Relaxed surfaces of ZrW2N4 (P-3m1)

Miller indices refer to the conventional cell with roughly a = 3.0 Å, c = 10.4 Å. A slab's termination, or an adsorbate's site, needn't be the most stable one. Unless it was free, the lattice is the bulk crystal's, which may come from another functional.

A (0001) slab (4 N, 2 W and 1 Zr atoms), relaxed in r2SCAN:
7
Lattice="2.9714 0 0 -1.4857 2.5733 0 0 0 22.8515" pbc="T T F"
N 1.486 0.858 7.5
W 0 1.716 8.575
N 1.486 0.858 9.952
Zr 0 0 11.426
N 0 1.716 12.899
W 1.486 0.858 14.277
N 0 1.716 15.351
